Relaxed point defects in Pr4TeO5 (P-3m1)

Each is one defect in a periodic cell, named by the atoms that it adds and removes. Nearby atoms may have rearranged, and its site needn't be the most stable one. Unless it was free, the lattice is the bulk crystal's, which may come from another functional.

One O vacancy (O34Pr28Te7, charge +2), relaxed in r2SCAN:
69
Lattice="-8.0151 -6.9413 0 -10.0188 3.4706 0 0 0 -13.5008" pbc="T T T"
O -12.027 0.007 -13.399
Pr -8.015 -4.629 -12.1
Pr -12.036 -4.691 -12.008
Pr -13.943 -1.202 -12.045
Pr -2.087 -1.206 -12.044
Pr -10.021 -1.056 -12.045
Pr -6.059 -1.121 -12.009
Pr -7.964 2.338 -12.008
O -10.035 -5.809 -11.477
O -11.953 -2.372 -11.53
O -15.997 -2.313 -11.476
O -8.031 -2.286 -11.48
O -4.091 -2.344 -11.521
O -10.005 1.242 -11.517
O -6.015 1.156 -11.442
O -12.03 -4.646 -9.658
O -8.015 -4.628 -9.657
O -13.976 -1.168 -9.692
O -2.039 -1.192 -9.69
O -10.035 -1.11 -9.693
O -6.023 -1.146 -9.657
O -8.001 2.318 -9.655
Pr -10.011 -5.797 -9.061
Pr -16.024 -2.301 -9.061
Pr -12.007 -2.323 -9.051
Pr -8.033 -2.318 -9.063
Pr -4.021 -2.326 -9.05
Pr -10.024 1.172 -9.047
Pr -6.015 1.155 -8.978
Te -10.047 -3.458 -6.774
Te -5.978 -3.444 -6.779
Te -10.016 3.429 -6.776
Te -14.033 -3.454 -6.72
Te -12.027 0.004 -6.727
Te -8.031 -0.013 -6.718
Te -3.992 -0.017 -6.718
Pr -8.014 -4.629 -4.696
Pr -12.005 -4.631 -4.427
Pr -14.036 -1.159 -4.426
Pr -10.013 -1.166 -4.424
Pr -6.022 -1.171 -4.427
Pr -1.999 -1.151 -4.426
Pr -8.02 2.33 -4.43
O -12.01 -2.32 -3.821
O -4.018 -2.327 -3.824
O -10.021 1.167 -3.823
O -6.01 1.155 -3.832
O -9.885 -5.719 -3.726
O -8.024 -2.464 -3.725
O -16.156 -2.234 -3.724
O -12.06 -4.614 -2.028
O -13.955 -1.169 -2.022
O -2.047 -1.216 -2.025
O -10.049 -1.093 -2.017
O -5.976 -1.132 -2.029
O -8.009 2.27 -2.035
Pr -4.032 -2.351 -1.46
Pr -11.982 -2.323 -1.458
Pr -10.034 1.199 -1.459
Pr -6.011 1.157 -1.459
Pr -10.15 -5.865 -1.346
Pr -15.891 -2.394 -1.345
Pr -8.017 -2.157 -1.344
O -9.725 -3.648 -0.261
O -6.286 -3.632 -0.252
O -8.007 -6.639 -0.24
O -14.095 -3.457 -0.02
O -8.002 -0.064 -0.015
O -3.958 0.049 -0.013

One O vacancy (O34Pr28Te7, charge +1, atomic moments summing to 0.4 μB), relaxed in r2SCAN:
69
Lattice="-8.0151 -6.9413 0 -10.0188 3.4706 0 0 0 -13.5008" pbc="T T T"
O -12.024 0.005 -13.451
Pr -8.016 -4.631 -12.066
Pr -13.985 -1.19 -12.057
Pr -2.053 -1.177 -12.057
Pr -10.009 -1.103 -12.057
Pr -12.012 -4.676 -12.038
Pr -6.058 -1.142 -12.038
Pr -7.985 2.349 -12.038
O -11.985 -2.351 -11.513
O -4.059 -2.328 -11.509
O -10.006 1.204 -11.506
O -6.012 1.157 -11.472
O -10.028 -5.803 -11.446
O -16.009 -2.312 -11.446
O -8.025 -2.299 -11.449
O -12.028 -4.637 -9.669
O -13.993 -1.163 -9.686
O -2.025 -1.183 -9.686
O -10.03 -1.128 -9.687
O -6.017 -1.148 -9.67
O -8.006 2.314 -9.669
O -8.017 -4.629 -9.646
Pr -10.016 -5.794 -9.051
Pr -16.027 -2.307 -9.051
Pr -12.013 -2.319 -9.06
Pr -8.025 -2.316 -9.052
Pr -4.017 -2.323 -9.06
Pr -10.022 1.165 -9.058
Pr -6.013 1.156 -9.024
Te -10.036 -3.467 -6.76
Te -5.998 -3.463 -6.758
Te -10.019 3.448 -6.759
Te -14.025 -3.467 -6.736
Te -12.022 0 -6.741
Te -8.023 -0.002 -6.736
Te -4.003 -0.007 -6.735
Pr -8.014 -4.631 -4.577
Pr -12.013 -4.63 -4.437
Pr -14.032 -1.158 -4.44
Pr -10.014 -1.164 -4.44
Pr -6.015 -1.164 -4.436
Pr -2.002 -1.151 -4.44
Pr -8.017 2.321 -4.438
O -9.966 -5.756 -3.786
O -8.016 -2.38 -3.785
O -16.081 -2.284 -3.785
O -12.019 -2.315 -3.824
O -4.009 -2.319 -3.824
O -10.021 1.157 -3.826
O -6.011 1.155 -3.827
O -12.047 -4.614 -2.028
O -13.992 -1.156 -2.03
O -2.017 -1.186 -2.031
O -10.038 -1.133 -2.029
O -5.986 -1.144 -2.027
O -8.017 2.283 -2.03
Pr -12.009 -2.313 -1.452
Pr -4.01 -2.329 -1.451
Pr -10.029 1.166 -1.453
Pr -6.012 1.157 -1.451
Pr -10.076 -5.815 -1.404
Pr -15.972 -2.35 -1.403
Pr -8.012 -2.25 -1.402
O -8.005 -6.757 -0.11
O -9.85 -3.582 -0.124
O -6.183 -3.568 -0.125
O -14.101 -3.44 -0.014
O -8.007 -0.083 -0.012
O -3.944 0.048 -0.012

One Te vacancy (O35Pr28Te6, charge +2), relaxed in r2SCAN:
69
Lattice="-8.0151 -6.9413 0 -10.0188 3.4706 0 0 0 -13.5008" pbc="T T T"
Pr -12.065 -4.599 -12.084
Pr -8.011 -4.629 -12.083
Pr -10.024 -1.204 -12.085
Pr -13.987 -1.128 -12.083
Pr -2.005 -1.148 -12.082
Pr -8.025 2.315 -12.083
Pr -6.014 -1.153 -12.043
O -10.04 -5.765 -11.501
O -16.006 -2.302 -11.499
O -10.026 1.133 -11.5
O -12.026 -2.31 -11.421
O -8.005 -2.34 -11.442
O -3.99 -2.284 -11.441
O -6.043 1.166 -11.442
O -8.015 -4.688 -9.656
O -12.037 -4.625 -9.675
O -10.014 -1.167 -9.676
O -14.022 -1.14 -9.674
O -1.953 -1.122 -9.655
O -8.074 2.346 -9.655
O -6.015 -1.154 -9.644
Pr -10.021 1.095 -9.151
Pr -10.075 -5.751 -9.149
Pr -15.976 -2.28 -9.149
Pr -8.01 -2.329 -9.061
Pr -4.001 -2.295 -9.058
Pr -6.032 1.16 -9.061
Pr -12.025 -2.312 -9.048
Te -14.117 -3.458 -6.752
Te -9.98 -3.549 -6.751
Te -6.066 -3.548 -6.751
Te -3.922 -0.007 -6.754
Te -11.971 0.086 -6.752
Te -8.057 0.082 -6.753
Pr -12.003 -4.626 -4.457
Pr -14.039 -1.168 -4.456
Pr -6.01 -1.152 -4.459
Pr -10.027 -1.132 -4.455
Pr -8.016 -4.558 -4.36
Pr -2.06 -1.184 -4.362
Pr -7.96 2.288 -4.363
O -9.962 -5.812 -3.857
O -16.086 -2.341 -3.857
O -12.023 -2.31 -3.875
O -10.019 1.227 -3.857
O -8.023 -2.296 -3.834
O -4.014 -2.321 -3.835
O -5.999 1.16 -3.835
O -11.993 -4.63 -2.078
O -14.049 -1.174 -2.078
O -6.012 -1.153 -2.08
O -10.031 -1.122 -2.077
O -8.015 -4.596 -2.008
O -2.029 -1.164 -2.01
O -7.993 2.304 -2.012
Pr -12.024 -2.309 -1.471
Pr -10.021 -5.781 -1.428
Pr -16.028 -2.312 -1.429
Pr -8.019 -2.26 -1.427
Pr -4.048 -2.336 -1.428
Pr -5.968 1.14 -1.427
Pr -10.018 1.163 -1.43
O -13.982 -3.477 -0.005
O -10.037 -3.418 0
O -5.98 -3.446 -0.008
O -12.062 -0.032 -0.002
O -8.014 -0.033 -0.013
O -4.041 0.027 -0.014
O -10.017 3.47 -0.001

One Te vacancy (O35Pr28Te6, charge +1, atomic moments summing to 0.3 μB), relaxed in r2SCAN:
69
Lattice="-8.0151 -6.9413 0 -10.0188 3.4706 0 0 0 -13.5008" pbc="T T T"
O -10.037 -3.43 -13.497
O -12.049 -0.027 -13.497
Pr -12.044 -4.609 -12.066
Pr -8.017 -4.625 -12.07
Pr -10.025 -1.178 -12.066
Pr -6.014 -1.152 -12.053
Pr -2.004 -1.153 -12.068
Pr -14.007 -1.142 -12.066
Pr -8.018 2.319 -12.069
O -10.027 -5.778 -11.479
O -16.025 -2.307 -11.48
O -10.02 1.153 -11.477
O -12.025 -2.309 -11.425
O -8.014 -2.324 -11.448
O -3.999 -2.298 -11.449
O -6.026 1.165 -11.447
O -12.015 -4.63 -9.663
O -8.018 -4.65 -9.667
O -14.038 -1.155 -9.664
O -6.015 -1.153 -9.656
O -10.018 -1.142 -9.664
O -1.98 -1.142 -9.663
O -8.039 2.333 -9.663
Pr -10.031 -5.777 -9.093
Pr -16.024 -2.303 -9.094
Pr -8.017 -2.312 -9.059
Pr -4.01 -2.308 -9.057
Pr -10.018 1.15 -9.092
Pr -6.014 1.161 -9.056
Pr -12.025 -2.309 -9.043
Te -14.102 -3.451 -6.755
Te -9.998 -3.526 -6.759
Te -6.048 -3.531 -6.76
Te -3.934 -0.01 -6.761
Te -11.985 0.062 -6.757
Te -8.041 0.062 -6.758
Pr -12.022 -4.625 -4.458
Pr -14.028 -1.155 -4.456
Pr -10.019 -1.15 -4.454
Pr -6.012 -1.154 -4.466
Pr -8.019 -4.612 -4.417
Pr -2.014 -1.161 -4.416
Pr -8.005 2.313 -4.417
O -12.023 -2.31 -3.859
O -9.998 -5.798 -3.848
O -16.058 -2.321 -3.849
O -8.018 -2.32 -3.845
O -4 -2.307 -3.846
O -10.018 1.188 -3.845
O -6.021 1.166 -3.847
O -12.011 -4.629 -2.069
O -14.039 -1.162 -2.067
O -6.013 -1.154 -2.08
O -10.022 -1.139 -2.067
O -8.019 -4.617 -2.031
O -2.012 -1.158 -2.029
O -8.008 2.316 -2.031
Pr -12.024 -2.311 -1.46
Pr -10.024 -5.783 -1.443
Pr -16.032 -2.307 -1.443
Pr -8.016 -2.286 -1.445
Pr -4.029 -2.323 -1.445
Pr -5.99 1.149 -1.445
Pr -10.015 1.161 -1.441
O -8.015 -6.94 -0.002
O -13.988 -3.472 0.001
O -5.99 -3.445 -0.013
O -8.009 -0.027 -0.015
O -4.04 0.018 -0.016

One Pr vacancy (O35Pr27Te7, charge -3), relaxed in r2SCAN:
69
Lattice="-8.0151 -6.9413 0 -10.0188 3.4706 0 0 0 -13.5008" pbc="T T T"
O -10.3 -3.331 -13.416
O -5.758 -3.29 -13.414
O -12.021 0.002 -13.44
O -9.992 3.152 -13.422
Pr -8.015 -4.625 -12.206
Pr -12.006 -4.59 -12.087
Pr -10.073 -1.208 -12.058
Pr -5.992 -1.191 -12.085
Pr -1.932 -1.178 -12.058
Pr -14.047 -1.083 -12.059
Pr -8.056 2.31 -12.085
O -9.986 -5.765 -11.536
O -8.016 -2.351 -11.53
O -16.063 -2.295 -11.534
O -6.012 1.157 -11.526
O -12.091 -2.302 -11.397
O -3.965 -2.26 -11.397
O -9.995 1.095 -11.395
O -12.018 -4.646 -9.704
O -8.015 -4.629 -9.704
O -10.023 -1.201 -9.672
O -6.03 -1.152 -9.702
O -14.064 -1.129 -9.675
O -1.963 -1.137 -9.674
O -8.003 2.328 -9.703
Pr -9.99 -5.774 -9.069
Pr -16.056 -2.295 -9.068
Pr -8.022 -2.349 -9.066
Pr -6.014 1.156 -9.11
Pr -12.034 -2.326 -9.027
Pr -4.015 -2.302 -9.026
Pr -10.008 1.153 -9.025
Te -8.007 -6.902 -6.788
Te -14.052 -3.481 -6.799
Te -9.983 -3.497 -6.794
Te -6.047 -3.485 -6.793
Te -12.021 0.006 -6.789
Te -7.997 -0.015 -6.804
Te -4.007 0.009 -6.798
Pr -11.995 -4.623 -4.476
Pr -14.071 -1.151 -4.471
Pr -10.001 -1.2 -4.474
Pr -6.022 -1.182 -4.475
Pr -1.977 -1.122 -4.474
Pr -8.03 2.332 -4.476
O -12.047 -2.307 -3.864
O -3.993 -2.298 -3.863
O -10.014 1.132 -3.868
O -6.008 1.155 -3.866
O -10.258 -5.913 -3.753
O -15.799 -2.461 -3.751
O -8.006 -2.045 -3.752
O -12.063 -4.592 -2.04
O -10.073 -1.188 -2.044
O -1.954 -1.19 -2.043
O -14.028 -1.097 -2.037
O -5.964 -1.139 -2.039
O -8.022 2.257 -2.043
Pr -10.086 -5.821 -1.491
Pr -15.968 -2.36 -1.489
Pr -12.058 -2.307 -1.461
Pr -3.986 -2.286 -1.46
Pr -8.013 -2.24 -1.49
Pr -10.006 1.122 -1.462
Pr -6.009 1.156 -1.481
O -8.016 -4.631 -1.227
O -14.082 -3.434 -0.065
O -8.026 -0.068 -0.064
O -3.95 0.03 -0.069

One interstitial O atom (O36Pr28Te7, charge -2), loosely relaxed in r2SCAN:
71
Lattice="-8.0151 -6.9413 0 -10.0188 3.4706 0 0 0 -13.5008" pbc="T T T"
O -8.018 -6.936 -13.423
Pr -6.013 -1.158 -12.054
Pr -12.115 -4.587 -12.049
Pr -10.007 -1.257 -12.05
Pr -13.948 -1.099 -12.049
Pr -8.018 -4.773 -11.932
Pr -1.88 -1.083 -11.933
Pr -8.14 2.388 -11.934
O -10.152 -5.716 -11.541
O -7.999 -2.346 -11.48
O -3.99 -2.285 -11.482
O -15.906 -2.235 -11.542
O -10.013 1.01 -11.55
O -6.047 1.157 -11.483
O -12.023 -2.313 -11.405
O 0 -0.001 -10.353
O -11.995 -4.62 -9.653
O -14.035 -1.186 -9.652
O -6.01 -1.158 -9.665
O -10.039 -1.134 -9.654
O -8.019 -4.426 -9.584
O -2.179 -1.259 -9.588
O -7.839 2.212 -9.59
Pr -9.891 -5.854 -9.112
Pr -16.156 -2.394 -9.114
Pr -10.023 1.304 -9.116
Pr -4.078 -2.387 -9.032
Pr -12.024 -2.316 -9.02
Pr -8.043 -2.218 -9.032
Pr -5.915 1.131 -9.033
Te -8.017 -6.938 -6.666
Te -14.054 -3.465 -6.727
Te -10.01 -3.495 -6.724
Te -6.044 -3.499 -6.713
Te -12.008 0.021 -6.727
Te -8.028 0.044 -6.714
Te -3.961 -0.016 -6.711
Pr -12.035 -4.63 -4.441
Pr -8.017 -4.634 -4.393
Pr -10.008 -1.166 -4.442
Pr -6.01 -1.156 -4.449
Pr -1.994 -1.157 -4.393
Pr -14.021 -1.144 -4.442
Pr -8.017 2.32 -4.39
O -10.027 -5.784 -3.793
O -16.025 -2.309 -3.794
O -12.023 -2.315 -3.842
O -8.008 -2.331 -3.815
O -3.996 -2.301 -3.814
O -10.016 1.147 -3.793
O -6.027 1.158 -3.813
O -12.035 -4.641 -2.068
O -10.002 -1.163 -2.069
O -6.01 -1.158 -2.083
O -14.033 -1.142 -2.069
O -8.019 -4.652 -1.994
O -1.981 -1.149 -1.991
O -8.034 2.326 -1.988
Pr -10.059 -5.766 -1.396
Pr -15.994 -2.288 -1.397
Pr -12.023 -2.313 -1.443
Pr -7.995 -2.314 -1.409
Pr -4.015 -2.3 -1.408
Pr -10.015 1.109 -1.396
Pr -6.017 1.139 -1.408
O -13.953 -3.419 -0.051
O -10.102 -3.433 -0.051
O -5.944 -3.409 -0.071
O -12.017 -0.095 -0.057
O -7.994 -0.098 -0.071
O -4.097 0.024 -0.071

One interstitial Te atom (O35Pr28Te8, charge -2), loosely relaxed in r2SCAN:
71
Lattice="-8.0151 -6.9413 0 -10.0188 3.4706 0 0 0 -13.5008" pbc="T T T"
O -10.026 -3.351 -13.408
Pr -12.042 -4.669 -12.09
Pr -10.274 -1.246 -12.092
Pr -1.855 -1.01 -12.079
Pr -13.865 -0.985 -11.975
Pr -7.95 1.3 -11.972
Pr -8.221 -4.164 -11.94
Te -16.234 -2.83 -11.939
Pr -5.822 -1.453 -11.922
O -9.98 -5.695 -11.491
O -3.723 -2.247 -11.462
O -8.112 -1.879 -11.464
O -5.791 0.893 -11.465
O -12.102 -2.403 -11.396
O -10.17 0.982 -11.448
O -6.013 -3.463 -10.448
O -12.007 -4.659 -9.656
O -8.02 1.802 -9.675
O -8.267 -4.489 -9.602
O -13.836 -1.196 -9.593
O -10.079 -1.224 -9.632
O -1.975 -1.12 -9.632
O -5.902 -1.027 -9.506
Pr -4.031 -2.357 -9.073
Pr -7.903 -2.22 -9.076
Pr -10.048 -5.809 -9.041
Pr -11.976 -2.401 -8.987
Pr -16.061 -1.937 -9.05
Pr -10.084 1.08 -9.023
Pr -5.958 1.166 -8.974
Te -17.981 -3.458 -6.824
Te -14.093 -3.436 -6.777
Te -9.959 -3.484 -6.73
Te -6.022 -3.428 -6.695
Te -12.058 -0.061 -6.739
Te -8.033 -0.015 -6.712
Te -3.998 -0.041 -6.737
Pr -2.012 -1.231 -4.57
Pr -11.989 -4.655 -4.548
Pr -8.029 -4.65 -4.461
Pr -14.064 -1.197 -4.464
Pr -10.033 -1.204 -4.479
Pr -6.02 -1.148 -4.486
Pr -8.012 2.291 -4.501
O -9.97 -5.879 -3.942
O -4.068 -2.387 -3.912
O -16.075 -2.345 -3.909
O -12.079 -2.35 -3.907
O -8.006 -2.338 -3.865
O -9.994 1.124 -3.924
O -5.998 1.18 -3.91
O -2.09 -1.321 -2.278
O -11.922 -4.704 -2.235
O -5.985 -1.143 -2.154
O -14.112 -1.235 -2.057
O -10.066 -1.241 -2.144
O -7.996 2.303 -2.111
O -8.035 -4.656 -2.046
Pr -10.02 -5.985 -1.557
Pr -10.038 1.116 -1.56
Pr -16.11 -2.365 -1.514
Pr -12.07 -2.41 -1.521
Pr -7.991 -2.261 -1.494
Pr -4.05 -2.339 -1.515
Pr -5.93 1.176 -1.533
O -0.396 -0.331 -0.376
O -8.1 -0.096 -0.302
O -13.589 -3.767 -0.213
O -3.856 -0.084 -0.154
O -6.053 -3.224 -0.072
O -12.085 -0.201 -0.045

One interstitial Pr atom (O35Pr29Te7, charge +3), loosely relaxed in r2SCAN:
71
Lattice="-8.0151 -6.9413 0 -10.0188 3.4706 0 0 0 -13.5008" pbc="T T T"
O -6.191 -3.268 -13.47
O -4.094 -0.262 -13.474
O -7.738 0.054 -13.479
O -13.879 -3.604 -13.351
O -9.979 -3.268 -13.347
O -12.215 -0.065 -13.345
Pr -8.052 -4.109 -12.207
Pr -2.435 -1.448 -12.209
Pr -7.553 2.082 -12.206
Pr -11.931 -4.563 -11.988
Pr -14.022 -1.272 -11.986
Pr -6.012 -1.158 -11.991
Pr -10.13 -1.112 -11.986
O -9.969 -5.804 -11.6
O -16.075 -2.35 -11.592
O -10.015 1.212 -11.614
O -4.159 -2.469 -11.311
O -12.029 -2.316 -11.338
O -8.075 -2.103 -11.312
Pr -0.003 0 -11.273
O -5.801 1.103 -11.312
O -8.012 -4.708 -9.756
O -1.929 -1.111 -9.759
O -8.09 2.35 -9.755
O -11.979 -4.615 -9.596
O -14.04 -1.199 -9.593
O -10.056 -1.125 -9.595
O -6.012 -1.157 -9.542
Pr -10.074 -5.743 -8.917
Pr -15.97 -2.291 -8.916
Pr -12.026 -2.317 -8.941
Pr -8.019 -2.303 -8.947
Pr -4.019 -2.321 -8.946
Pr -10.027 1.089 -8.916
Pr -6.002 1.15 -8.947
Te -14.024 -3.478 -6.688
Te -10.002 -3.455 -6.689
Te -6.015 -3.506 -6.717
Te -12.041 0.004 -6.694
Te -8.043 0.01 -6.717
Te -3.974 0.004 -6.713
Te -0.001 0 -6.714
Pr -6.011 -1.157 -4.525
Pr -11.974 -4.623 -4.417
Pr -8.032 -4.619 -4.415
Pr -14.044 -1.201 -4.417
Pr -2 -1.178 -4.415
Pr -10.048 -1.117 -4.416
Pr -7.998 2.325 -4.416
O -4.011 -2.365 -3.864
O -8.058 -2.284 -3.864
O -5.965 1.176 -3.862
O -9.991 -5.827 -3.782
O -16.078 -2.316 -3.783
O -12.022 -2.316 -3.783
O -9.995 1.199 -3.782
O -6.01 -1.16 -2.181
O -11.934 -4.642 -1.958
O -8.051 -4.573 -1.965
O -14.081 -1.227 -1.959
O -2.03 -1.216 -1.965
O -10.053 -1.074 -1.958
O -7.953 2.319 -1.967
Pr -4.109 -2.364 -1.529
Pr -8.005 -2.2 -1.529
Pr -5.918 1.091 -1.526
Pr -9.971 -5.85 -1.418
Pr -16.108 -2.323 -1.42
Pr -12.022 -2.316 -1.423
Pr -9.984 1.229 -1.417
O -8.017 -6.937 -0.084

One interstitial Pr atom (O35Pr29Te7, charge +2, atomic moments summing to 0.6 μB), relaxed in r2SCAN:
71
Lattice="-8.0151 -6.9413 0 -10.0188 3.4706 0 0 0 -13.5008" pbc="T T T"
O -4.105 -0.175 -13.487
O -7.627 -0.002 -13.499
O -13.848 -3.558 -13.36
O -10.03 -3.353 -13.353
O -12.375 -0.084 -13.409
Pr -2.451 -1.384 -12.303
Pr -7.529 2.133 -12.302
Pr -8.047 -4.297 -12.211
O -10.015 1.23 -12.235
Pr -11.911 -4.577 -11.971
Pr -14.044 -1.254 -11.978
Pr -6.036 -1.169 -11.999
Pr -10.096 -1.143 -12.019
O -9.999 -5.837 -11.466
O -16.051 -2.39 -11.492
O -8.078 -2.158 -11.366
O -4.144 -2.431 -11.336
O -12.011 -2.297 -11.346
O -5.828 1.104 -11.334
Pr -10.019 3.307 -11.116
O -1.863 -1.2 -9.773
O -8.154 2.257 -9.777
O -8.011 -4.699 -9.743
O -12.011 -4.593 -9.586
O -14.025 -1.161 -9.58
O -6.024 -1.162 -9.568
O -10.038 -1.071 -9.636
Pr -15.962 -2.287 -8.952
Pr -12.025 -2.297 -8.966
Pr -8.015 -2.328 -9.007
Pr -3.991 -2.299 -8.984
Pr -6.036 1.149 -8.985
Pr -10.09 -5.739 -8.944
Pr -10.023 1.059 -8.719
Te -8.014 -6.906 -6.698
Te -14.029 -3.499 -6.7
Te -6.014 -3.489 -6.731
Te -10.018 -3.433 -6.706
Te -7.99 -0.016 -6.665
Te -3.984 0.009 -6.718
Te -12.068 -0.016 -6.643
Pr -5.988 -1.167 -4.497
Pr -11.982 -4.615 -4.408
Pr -8.037 -4.583 -4.425
Pr -14.055 -1.212 -4.414
Pr -1.985 -1.167 -4.37
Pr -8.011 2.317 -4.362
Pr -10.04 -1.099 -4.349
O -9.992 -5.812 -3.786
O -3.978 -2.372 -3.845
O -16.107 -2.328 -3.787
O -12.011 -2.305 -3.769
O -8.051 -2.248 -3.829
O -9.998 1.207 -3.751
O -5.976 1.168 -3.842
O -5.982 -1.186 -2.165
O -11.953 -4.625 -1.988
O -8.058 -4.522 -2.034
O -14.093 -1.247 -2.024
O -2.016 -1.186 -1.889
O -10.046 -1.054 -1.865
O -7.963 2.327 -1.865
Pr -4.091 -2.42 -1.511
Pr -7.982 -2.199 -1.476
Pr -5.887 1.061 -1.509
Pr -9.965 -5.783 -1.421
Pr -16.141 -2.267 -1.42
Pr -12.055 -2.314 -1.395
Pr -9.991 1.244 -1.297
O -8.037 -6.638 -0.026
O -6.121 -3.368 -0.01

O in place of one Pr atom (O36Pr27Te7, charge -1), loosely relaxed in r2SCAN:
70
Lattice="-8.0151 -6.9413 0 -10.0188 3.4706 0 0 0 -13.5008" pbc="T T T"
O -8.01 -0.043 -13.481
O -10.259 -3.362 -13.387
O -5.804 -3.318 -13.373
O -11.996 0.015 -13.404
O -9.98 3.168 -13.396
Pr -8.012 -4.636 -12.203
Pr -12.003 -4.626 -12.073
Pr -10.057 -1.193 -12.077
Pr -6.009 -1.182 -12.095
Pr -1.92 -1.194 -12.06
Pr -14.065 -1.087 -12.08
Pr -8.037 2.29 -12.06
O -9.99 -5.794 -11.513
O -8.025 -2.353 -11.527
O -16.044 -2.318 -11.512
O -5.998 1.148 -11.457
O -12.099 -2.302 -11.434
O -3.965 -2.264 -11.416
O -9.991 1.097 -11.357
O -8.002 -4.654 -9.749
O -11.988 -4.629 -9.675
O -10.027 -1.203 -9.669
O -6.045 -1.172 -9.693
O -1.976 -1.151 -9.658
O -14.069 -1.123 -9.673
O -7.998 2.316 -9.655
Pr -9.979 -5.797 -9.1
Pr -16.05 -2.323 -9.11
Pr -12.043 -2.291 -9.118
Pr -8.024 -2.348 -9.137
Pr -4.017 -2.269 -9.1
Pr -5.997 1.144 -9.081
Pr -10.009 1.145 -9.022
O -8.018 -3.799 -7.143
Te -4.007 -0.015 -6.75
Te -13.857 -3.503 -6.726
Te -10.018 -3.493 -6.692
Te -6.028 -3.494 -6.686
Te -17.986 -3.443 -6.728
Te -8.043 -0.081 -6.745
Te -12.21 -0.003 -6.73
Pr -10.019 -1.16 -4.351
Pr -6.019 -1.16 -4.357
Pr -1.999 -1.141 -4.402
Pr -8.018 2.306 -4.403
Pr -12.022 -4.677 -4.319
Pr -14.028 -1.203 -4.296
O -12.021 -2.338 -3.768
O -4.013 -2.33 -3.789
O -10.026 1.143 -3.814
O -6.014 1.143 -3.782
O -10.256 -5.933 -3.696
O -15.779 -2.487 -3.695
O -8.023 -2.07 -3.729
O -12.061 -4.619 -1.956
O -10.06 -1.183 -1.968
O -5.985 -1.154 -1.972
O -1.971 -1.204 -1.986
O -8.035 2.237 -2.009
O -14.014 -1.13 -1.92
Pr -10.068 -5.835 -1.427
Pr -15.997 -2.395 -1.424
Pr -12.033 -2.337 -1.362
Pr -8.013 -2.293 -1.445
Pr -3.996 -2.286 -1.391
Pr -10.014 1.132 -1.401
Pr -6.028 1.154 -1.389
O -8.014 -4.655 -1.234
O -14.09 -3.514 -0.019
O -3.986 0.016 -0.02

O in place of one Pr atom (O36Pr27Te7, charge -3), loosely relaxed in r2SCAN:
70
Lattice="-8.0151 -6.9413 0 -10.0188 3.4706 0 0 0 -13.5008" pbc="T T T"
O -5.738 -3.237 -13.468
O -10.266 -3.328 -13.37
O -11.948 0.004 -13.428
O -9.955 3.185 -13.401
Pr -8.016 -4.594 -12.217
Pr -12.002 -4.541 -12.085
Pr -10.036 -1.204 -12.056
Pr -5.964 -1.157 -12.1
Pr -1.868 -1.192 -12.06
Pr -14.018 -1.063 -12.078
Pr -8.002 2.362 -12.09
O -9.974 -5.763 -11.57
O -7.976 -2.329 -11.522
O -16.043 -2.244 -11.54
O -5.983 1.178 -11.512
O -12.065 -2.264 -11.39
O -3.927 -2.24 -11.421
O -9.929 1.103 -11.404
O -11.989 -4.613 -9.707
O -8.005 -4.608 -9.716
O -9.997 -1.185 -9.67
O -14.04 -1.109 -9.687
O -5.997 -1.136 -9.71
O -1.914 -1.13 -9.689
O -7.969 2.369 -9.706
Pr -9.969 -5.76 -9.1
Pr -16.037 -2.259 -9.08
Pr -7.992 -2.326 -9.07
Pr -5.984 1.171 -9.117
Pr -12.011 -2.302 -9.03
Pr -3.984 -2.282 -9.048
Pr -9.962 1.17 -9.031
Te -8.005 -6.874 -6.801
Te -14.041 -3.458 -6.81
Te -9.97 -3.5 -6.79
Te -6.024 -3.459 -6.817
Te -11.998 -0.012 -6.799
Te -7.951 0.014 -6.814
Te -3.967 0.049 -6.844
Pr -12.059 -4.546 -4.522
Pr -14.072 -1.154 -4.477
Pr -9.929 -1.209 -4.483
Pr -1.95 -1.221 -4.516
Pr -5.92 -1.109 -4.496
Pr -8.049 2.368 -4.474
O -3.952 -2.37 -3.892
O -12.025 -2.256 -3.877
O -9.979 1.106 -3.867
O -6.056 1.247 -3.9
O -10.127 -5.838 -3.823
O -7.91 -2.005 -3.781
O -15.818 -2.425 -3.74
O -3.382 0.363 -3.463
O -5.881 -1.091 -2.095
O -12.014 -4.479 -2.022
O -9.993 -1.196 -2.048
O -1.838 -1.202 -2.013
O -14.002 -1.083 -2.019
O -7.986 2.295 -2.023
Pr -15.96 -2.325 -1.482
Pr -12.007 -2.243 -1.463
Pr -7.913 -2.226 -1.519
Pr -3.93 -2.244 -1.502
Pr -9.928 1.117 -1.453
Pr -5.941 1.192 -1.524
Pr -10.117 -5.835 -1.42
O -8.02 -4.621 -1.244
O -7.914 -0.072 -0.094
O -3.934 0.067 -0.093
O -14.051 -3.402 -0.01
